Relaxed surfaces of VGaAl2 (I4/mmm)

Miller indices refer to the conventional cell with roughly a = 3.7 Å, c = 8.4 Å. A slab's termination, or an adsorbate's site, needn't be the most stable one. Unless it was free, the lattice is the bulk crystal's, which may come from another functional.

A (112) slab (14 Al, 7 Ga and 7 V atoms), relaxed in r2SCAN+rVV10:
28
Lattice="4.907 0 0 0 5.2595 0 0 0 27.8813" pbc="T T F"
Ga 1.399 0 7.055
Al 3.879 1.355 7.229
Al 3.879 3.904 7.229
V 1.347 2.63 7.4
V 4.88 0 9.494
Al 2.419 1.307 9.461
Ga 4.841 2.63 9.509
Al 2.419 3.952 9.461
Ga 3.482 0 11.702
Al 1.037 1.318 11.712
V 3.487 2.63 11.739
Al 1.037 3.942 11.712
V 2.088 0 13.941
Al 4.542 1.315 13.941
Ga 2.088 2.63 13.941
Al 4.542 3.944 13.941
V 0.69 2.63 16.143
Ga 0.695 0 16.179
Al 3.14 1.318 16.169
Al 3.14 3.942 16.169
V 4.204 0 18.387
Al 1.758 1.307 18.421
Ga 4.243 2.63 18.372
Al 1.758 3.952 18.421
V 2.83 2.63 20.482
Al 0.298 1.355 20.653
Al 0.298 3.904 20.653
Ga 2.778 0 20.826

A (110) slab (24 Al, 12 Ga and 12 V atoms), relaxed in r2SCAN+rVV10:
48
Lattice="5.2595 0 0 0 8.2858 0 0 0 30.3385" pbc="T T F"
Al 1.315 6.214 7.415
Al 3.945 6.214 7.415
Ga 2.63 0.067 8.461
Ga 0 4.076 8.461
V 2.63 4.26 8.712
V 0 8.169 8.712
Al 1.315 2.071 9.712
Al 3.945 2.071 9.712
Al 1.315 6.214 9.991
Al 3.945 6.214 9.991
Ga 0 0.029 11.243
Ga 2.63 4.114 11.243
V 0 4.15 11.259
V 2.63 8.279 11.259
Al 1.315 2.071 12.471
Al 3.945 2.071 12.471
Al 1.315 6.214 12.582
Al 3.945 6.214 12.582
V 0 -0.001 13.863
Ga 2.63 0.011 13.853
Ga 0 4.132 13.853
V 2.63 4.144 13.863
Al 1.315 2.071 15.135
Al 3.945 2.071 15.135
Al 1.315 6.214 15.204
Al 3.945 6.214 15.204
V 2.63 0.001 16.475
V 0 4.142 16.475
Ga 2.63 4.154 16.486
Ga 0 8.275 16.486
Al 1.315 2.071 17.756
Al 3.945 2.071 17.756
Al 1.315 6.214 17.868
Al 3.945 6.214 17.868
V 0 0.007 19.079
V 2.63 4.136 19.079
Ga 0 4.172 19.095
Ga 2.63 8.257 19.095
Al 1.315 2.071 20.348
Al 3.945 2.071 20.348
Al 1.315 6.214 20.627
Al 3.945 6.214 20.627
V 2.63 0.117 21.626
V 0 4.026 21.626
Ga 2.63 4.21 21.878
Ga 0 8.218 21.878
Al 1.315 2.071 22.923
Al 3.945 2.071 22.923

A (101) slab (20 Al, 10 Ga and 10 V atoms), relaxed in r2SCAN+rVV10:
40
Lattice="4.907 0 0 -2.0884 6.8833 0 0 0 31.5246" pbc="T T F"
Ga 1.436 5.422 7.428
Al 2.563 3.069 8.05
Al -1.082 6.377 8.062
V 3.399 0.581 9.038
V -0.046 4.072 9.091
Al 0.953 1.629 9.607
Al 2.41 5.028 9.867
Ga 3.437 2.594 10.646
Ga -0.074 6.076 10.682
Al 4.528 0.202 11.494
Al 1.008 3.555 11.511
V 2.069 1.164 12.388
V 3.481 4.602 12.39
Al -0.389 2.163 13.223
Al 1.04 5.607 13.19
Ga 2.073 3.171 14.063
Ga -1.426 6.611 14.063
Al 3.123 0.719 14.918
Al -0.363 4.179 14.907
V 0.679 1.731 15.762
V 2.088 5.173 15.762
Al 3.142 2.743 16.607
Al -0.367 6.167 16.618
Ga 4.192 0.292 17.462
Ga 0.696 3.735 17.461
Al 1.748 1.3 18.302
Al 3.137 4.739 18.335
V 4.196 2.299 19.137
V 0.695 5.744 19.135
Al 1.737 3.26 20.03
Al -1.738 6.791 20.014
Ga -0.656 4.27 20.842
Ga 2.828 0.869 20.878
Al 1.767 5.317 21.657
Al 0.406 1.833 21.917
V -0.684 6.274 22.433
V 2.866 2.881 22.487
Al 3.702 0.394 23.475
Al 0.352 3.968 23.462
Ga 2.741 4.924 24.096

A (111) slab (36 Al, 18 Ga and 18 V atoms), relaxed in r2SCAN+rVV10:
72
Lattice="5.2595 0 0 0 17.3862 0 0 0 25.8394" pbc="T T F"
Ga 0 3.805 7.151
V 2.63 3.8 7.461
Al 1.357 1.533 7.911
Al 3.903 1.533 7.911
Al 1.32 10.142 7.959
Al 3.94 10.142 7.959
Ga 0 16.528 8.326
Ga 2.63 7.8 8.4
V 0 7.882 8.676
V 2.63 16.574 8.679
Al 1.308 5.516 9.007
Al 3.952 5.516 9.007
Al 1.359 14.266 9.061
Al 3.9 14.266 9.061
Ga 0 11.95 9.527
V 0 3.076 9.844
V 2.63 11.774 9.751
Ga 2.63 3.102 9.85
Al 1.306 0.74 10.42
Al 3.954 0.74 10.42
Al 1.311 9.439 10.436
Al 3.949 9.439 10.436
Ga 0 7.041 11.06
V 2.63 7.085 11.099
Ga 2.63 15.742 11.054
V 0 15.775 11.05
Al 1.32 4.729 11.646
Al 3.94 4.729 11.646
Al 1.305 13.405 11.622
Al 3.954 13.405 11.622
Ga 0 2.36 12.311
V 2.63 2.359 12.318
V 0 11.063 12.266
Ga 2.63 11.065 12.259
Al 1.319 8.679 12.92
Al 3.94 8.679 12.92
Al 1.321 17.372 12.92
Al 3.938 17.372 12.92
Ga 0 14.998 13.528
V 2.63 14.998 13.522
V 0 6.295 13.573
Ga 2.63 6.292 13.581
Al 1.305 3.952 14.218
Al 3.954 3.952 14.218
Al 1.32 12.628 14.193
Al 3.94 12.628 14.193
V 2.63 10.272 14.74
V 0 1.582 14.789
Ga 2.63 1.616 14.786
Ga 0 10.316 14.779
Al 1.311 7.919 15.403
Al 3.949 7.919 15.403
Al 1.306 16.617 15.419
Al 3.954 16.617 15.419
V 0 14.281 15.995
Ga 2.63 14.255 15.989
V 2.63 5.583 16.088
Ga 0 5.407 16.313
Al 1.359 3.092 16.779
Al 3.9 3.092 16.779
Al 1.308 11.841 16.833
Al 3.952 11.841 16.833
V 2.63 0.784 17.16
V 0 9.475 17.163
Ga 2.63 9.557 17.439
Ga 0 0.83 17.514
Al 1.32 7.215 17.88
Al 3.94 7.215 17.88
Al 1.357 15.824 17.928
Al 3.903 15.824 17.928
V 2.63 13.557 18.379
Ga 0 13.553 18.689
